Relaxed surfaces of Au2In3 (P-3m1)

Miller indices refer to the conventional cell with roughly a = 4.7 Å, c = 5.7 Å. A slab's termination, or an adsorbate's site, needn't be the most stable one. Unless it was free, the lattice is the bulk crystal's, which may come from another functional.

A (0001) slab (4 Au and 6 In atoms), relaxed in r2SCAN:
10
Lattice="4.5734 0 0 -2.2867 3.9607 0 0 0 25.1279" pbc="T T F"
In 0 2.64 7.222
Au 2.287 1.32 8.124
In 0 0 9.433
Au 0 2.64 10.691
In 2.287 1.32 11.551
In 0 2.64 13.577
Au 2.287 1.32 14.437
In 0 0 15.695
Au 0 2.64 17.004
In 2.287 1.32 17.906

A (01-13) slab (12 Au and 18 In atoms), relaxed in r2SCAN with the first 12 atoms held:
30
Lattice="4.5734 0 0 -2.2867 13.5036 0 0 0 25.087" pbc="T T F"
In 2.287 0.123 10.39
In 0 10.332 10.934
Au 2.287 8.764 11.059
In 0 6.97 11.603
Au 2.287 5.176 12.146
In 0 3.608 12.272
In 0 0.314 12.815
Au 0 12.249 12.941
In 2.287 10.455 13.484
Au 0 8.661 14.028
In 2.287 7.093 14.153
In 2.287 3.799 14.697
In 0.001 3.065 7.298
Au 2.287 1.452 7.71
In 2.29 13.249 7.86
In 2.297 9.91 8.338
Au 0.011 11.57 8.424
In 2.294 6.863 8.89
Au 0.01 5.282 9.107
In 2.29 3.538 9.761
Au -0.001 1.692 10.316
Au 0.001 2.23 14.771
In 2.284 0.383 15.326
Au 2.277 12.144 15.98
In -0.008 10.563 16.197
Au 2.275 5.856 16.663
In -0.01 7.515 16.749
In -0.003 4.176 17.227
Au 2.286 2.47 17.377
In -0.001 0.857 17.789
